Relaxed structures from a DFT study of interstitial F in amorphous InGaZnO4 (cooled at 3 K/ps)

They can include metastable forms and reference structures, such as a clean host or a free molecule. Learned potentials proposed many of the starting structures, and made any amorphous part.

A periodic cell (FGa24In24O96Zn24, charge -1), relaxed in r2SCAN:
169
Lattice="12.8775 0 0 0 12.8775 0 0 0 12.8775" pbc="T T T"
O 5.683 1.356 0.259
O 5.333 4.414 0.324
O 10.711 10.768 0.505
O 10.007 1.129 0.614
O 11.123 7.246 0.645
O 8.397 8.946 0.569
O 1.251 10.155 0.729
Zn 11.757 0.589 0.899
In 3.265 4.659 1.028
Zn 9.205 12.171 0.959
O 5.899 8.512 1.072
In 3.408 11.181 1.089
Ga 7.624 7.287 1.195
Zn 10.283 8.94 1.158
F 3.412 2.497 1.343
O 9.738 4.515 1.259
O 0.597 1.35 1.441
In 2.217 8.208 1.415
Zn 12.442 10.78 1.386
O 5.541 11.584 1.448
O 3.578 6.655 1.645
In 8.823 2.532 1.738
Ga 6.084 0.472 1.787
O 1.335 4.326 1.835
In 7.035 10.191 1.801
Ga 10.501 6.048 1.888
O 7.845 0.65 2.211
Zn 6.051 4.688 2.17
O 9.201 7.31 2.463
O 8.759 11.047 2.549
Ga 0.894 2.751 2.624
O 6.672 6.461 2.572
O 0.745 7.532 2.627
O 3.556 9.387 2.615
O 7.152 3.3 2.727
O 2.557 12.033 2.731
O 11.862 12.33 2.658
O 11.581 9.476 2.767
In 4.97 7.733 2.87
Zn 0.594 5.654 2.985
Zn 0.876 12.827 3.002
O 4.269 4.287 3.111
Ga 4.025 2.463 3.238
O 5.16 1.065 3.265
O 11.549 5.512 3.271
O 2.279 2.154 3.744
O 9.796 2.622 3.715
In 10.517 10.956 3.745
Ga 12.852 8.653 3.796
O 6.672 9.047 3.757
O 12.4 2.756 3.891
Zn 8.1 12.636 3.879
Zn 11.146 1.179 4.132
Ga 10.864 4.132 4.298
In 8.445 7.884 4.264
In 2.946 10.746 4.269
In 7.847 3.326 4.627
Zn 3.489 5.285 4.603
O 1.617 5.579 4.642
O 1.09 9.9 4.623
O 6.51 11.775 4.567
O 9.836 12.662 4.729
O 4.653 6.948 4.82
O 0.798 0.224 4.919
O 9.194 4.91 4.881
O 9.461 9.575 4.99
Ga 6.173 10.123 5.217
In 5.554 0.539 5.395
Ga 2.361 1.249 5.398
O 4.257 2.222 5.452
O 12.489 7.9 5.463
O 3.453 12.557 5.512
O 7.578 1.453 5.562
O 6.293 4.476 5.632
O 4.351 9.937 5.619
Ga 0.982 6.711 5.863
Zn 12.803 2.725 5.972
O 11.704 4.282 5.979
Ga 5.984 6.268 5.975
O 7.705 7.074 6.002
O 11.801 10.678 6.221
O 11.343 1.317 6.29
Zn 3.907 8.186 6.41
Ga 0.519 9.454 6.438
Ga 4.953 3.52 6.542
O 3.782 4.908 6.586
Zn 8.852 5.45 6.634
Ga 10.018 10.237 6.622
In 12.674 12.598 6.638
In 9.317 0.856 6.66
O 2.021 8.072 6.663
O 1.495 2.075 6.815
O 6.925 9.894 6.89
O 1.456 11.035 7.21
O 5.402 7.342 7.385
O 5.602 12.634 7.439
O 0.652 5.833 7.472
In 3.465 11.757 7.466
O 9.439 11.8 7.478
Ga 11.817 5.116 7.598
Zn 7.724 8.288 7.665
O 10.243 6.021 7.903
O 9.592 8.975 7.854
O 5.751 2.738 7.977
Zn 2.5 5.057 7.981
O 9.049 2.504 8.072
O 7.67 5.02 8.158
Ga 6.223 11.011 8.183
O 0.031 8.891 8.313
O 0.178 0.206 8.708
Zn 1.256 7.417 8.722
O 4.519 10.43 8.734
O 3.243 0.492 8.77
Zn 1.726 1.69 8.817
Ga 7.377 3.293 8.761
O 11.951 3.784 8.884
In 0.537 10.954 9.109
In 5.254 1.065 9.224
O 3.069 6.637 9.158
Ga 10.244 3.226 9.288
O 2.319 3.662 9.302
Ga 8.962 6.094 9.339
In 5.241 6.734 9.328
Ga 9.297 11.419 9.34
O 7.515 7.376 9.436
In 11.007 8.813 9.387
O 7.427 11.562 9.4
O 11.421 10.961 9.523
O 9.871 0.081 10.148
O 7.069 2.072 10.176
O 9.178 4.484 10.215
O 5.306 4.815 10.222
O 0.564 6.275 10.238
In 11.872 0.757 10.398
O 10.11 7.217 10.495
O 1.914 10.43 10.483
Zn 3.822 10.904 10.549
Ga 3.707 3.897 10.551
In 0.518 4.119 10.631
O 9.438 9.965 10.578
O 0.751 2.001 10.844
O 5.084 12.425 10.831
O 4.375 2.242 10.943
O 10.562 2.392 10.912
Zn 2.59 6.605 11.102
In 8.248 8.4 11.282
O 12.288 9.046 11.309
O 6.449 9.523 11.251
Zn 6.783 11.421 11.269
O 4.685 7.214 11.374
In 8.684 1.188 11.465
Zn 11.104 10.806 11.533
In 12.086 6.901 11.729
O 2.614 4.713 11.835
Ga 1.163 9.478 11.852
O 11.924 4.803 11.976
Zn 5.921 5.746 11.971
Ga 4.354 0.761 12.069
Zn 6.254 2.944 12.138
In 9.957 4.133 12.132
O 12.475 12.562 12.101
O 1.618 7.737 12.336
Ga 5.154 8.756 12.263
O 3.752 9.912 12.333
Zn 1.248 0.881 12.424
O 7.623 6.564 12.369
O 7.953 12.349 12.386
O 8.172 2.941 12.571
O 2.881 12.797 12.65

A periodic cell (FGa24In24O96Zn24, charge -1), relaxed in HSE06:
169
Lattice="12.8775 0 0 0 12.8775 0 0 0 12.8775" pbc="T T T"
O 5.646 1.327 0.303
O 5.322 4.473 0.376
O 10.7 10.761 0.495
O 10.004 1.145 0.62
O 11.1 7.216 0.634
O 8.391 8.94 0.577
O 1.248 10.154 0.722
Zn 11.755 0.611 0.908
Zn 9.19 12.191 0.928
In 3.252 4.682 1.058
O 5.887 8.522 1.066
Zn 10.287 8.923 1.142
In 3.401 11.186 1.082
O 9.719 4.495 1.218
Ga 7.61 7.296 1.195
F 3.414 2.528 1.37
In 2.202 8.212 1.428
Zn 12.436 10.787 1.364
O 0.6 1.371 1.455
O 5.529 11.571 1.491
In 8.816 2.525 1.728
O 3.556 6.663 1.682
Ga 6.066 0.451 1.823
In 7.029 10.187 1.782
O 1.336 4.342 1.862
Ga 10.47 6.021 1.874
O 7.825 0.667 2.217
Zn 6.034 4.72 2.238
O 9.187 7.289 2.473
O 8.735 11.067 2.521
Ga 0.899 2.764 2.636
O 6.654 6.498 2.575
O 0.723 7.558 2.63
O 3.543 9.388 2.605
O 11.866 12.335 2.65
O 7.174 3.331 2.72
O 2.552 12.015 2.727
O 11.58 9.491 2.766
In 4.958 7.755 2.865
Zn 0.571 5.68 2.996
Zn 0.884 12.846 3.006
O 4.262 4.288 3.143
O 11.525 5.475 3.242
O 5.163 1.082 3.292
Ga 4.019 2.47 3.265
O 9.802 2.606 3.693
O 6.687 9.073 3.746
In 10.488 10.97 3.684
O 2.276 2.151 3.759
Ga 12.849 8.681 3.807
O 12.404 2.747 3.894
Zn 8.092 12.646 3.876
Zn 11.147 1.165 4.12
Ga 10.87 4.107 4.297
In 8.451 7.937 4.252
In 2.946 10.748 4.266
In 7.853 3.31 4.618
Zn 3.476 5.31 4.616
O 1.608 5.621 4.644
O 1.101 9.908 4.636
O 6.514 11.796 4.596
O 9.833 12.642 4.718
O 4.669 6.957 4.811
O 0.811 0.211 4.928
O 9.205 4.853 4.899
O 9.496 9.596 4.976
Ga 6.168 10.136 5.206
In 5.554 0.548 5.413
Ga 2.363 1.24 5.406
O 4.257 2.219 5.463
O 12.496 7.922 5.468
O 3.456 12.553 5.531
O 7.59 1.46 5.569
O 6.296 4.485 5.621
O 4.355 9.92 5.569
Ga 0.982 6.735 5.877
Zn 12.799 2.704 5.964
O 11.722 4.28 5.972
Ga 6.005 6.279 5.952
O 7.722 7.085 5.972
O 11.352 1.286 6.268
O 11.839 10.688 6.277
Zn 3.917 8.188 6.396
Ga 4.953 3.535 6.529
Ga 0.538 9.463 6.451
In 9.335 0.843 6.636
O 3.761 4.895 6.584
Zn 8.871 5.464 6.623
Ga 10.054 10.257 6.61
O 2.027 8.085 6.665
In 12.7 12.603 6.651
O 1.481 2.038 6.826
O 6.897 9.885 6.884
O 1.471 11.045 7.241
O 5.401 7.312 7.38
O 5.6 12.647 7.443
O 0.652 5.844 7.476
In 3.454 11.806 7.492
O 9.457 11.81 7.477
Ga 11.825 5.114 7.587
Zn 7.745 8.297 7.655
O 9.607 8.993 7.831
O 10.258 6.023 7.897
O 9.106 2.493 8.029
O 5.753 2.751 7.955
Zn 2.503 5.058 7.998
O 7.712 4.984 8.149
Ga 6.211 11.017 8.167
O 0.034 8.88 8.323
O 0.159 0.184 8.729
Ga 7.416 3.243 8.689
Zn 1.246 7.405 8.743
O 4.503 10.459 8.719
O 3.265 0.532 8.79
Zn 1.717 1.691 8.837
O 11.962 3.793 8.879
In 0.522 10.934 9.111
In 5.283 1.085 9.219
O 3.059 6.641 9.166
Ga 10.262 3.227 9.268
O 2.329 3.668 9.331
Ga 8.966 6.07 9.326
In 5.219 6.735 9.32
Ga 9.303 11.395 9.329
O 7.531 7.359 9.417
In 11.001 8.797 9.368
O 7.437 11.525 9.376
O 11.417 10.918 9.522
O 7.137 1.971 10.04
O 9.213 4.475 10.211
O 5.288 4.847 10.231
O 9.898 12.87 10.237
O 0.566 6.263 10.276
In 11.874 0.739 10.424
O 10.119 7.206 10.475
O 1.885 10.439 10.497
Zn 3.802 10.917 10.541
Ga 3.72 3.898 10.573
In 0.517 4.116 10.632
O 9.427 9.925 10.558
O 0.74 2.007 10.841
O 5.088 12.434 10.809
O 10.54 2.354 10.875
O 4.453 2.272 10.974
Zn 2.591 6.594 11.118
Zn 6.784 11.414 11.237
In 8.236 8.379 11.271
O 12.278 9.011 11.317
O 6.466 9.515 11.255
In 8.64 1.17 11.412
O 4.692 7.243 11.354
Zn 11.058 10.778 11.518
In 12.022 6.87 11.702
O 2.636 4.71 11.861
Ga 1.143 9.466 11.854
Ga 4.368 0.754 12.048
O 11.906 4.774 11.954
Zn 5.901 5.765 11.966
In 9.96 4.07 12.115
O 12.487 12.583 12.129
Zn 6.212 2.966 12.339
O 1.675 7.764 12.344
Ga 5.155 8.773 12.256
O 3.786 9.958 12.323
Zn 1.251 0.885 12.437
O 7.606 6.582 12.371
O 7.916 12.364 12.38
O 8.144 2.904 12.54
O 2.895 12.812 12.649
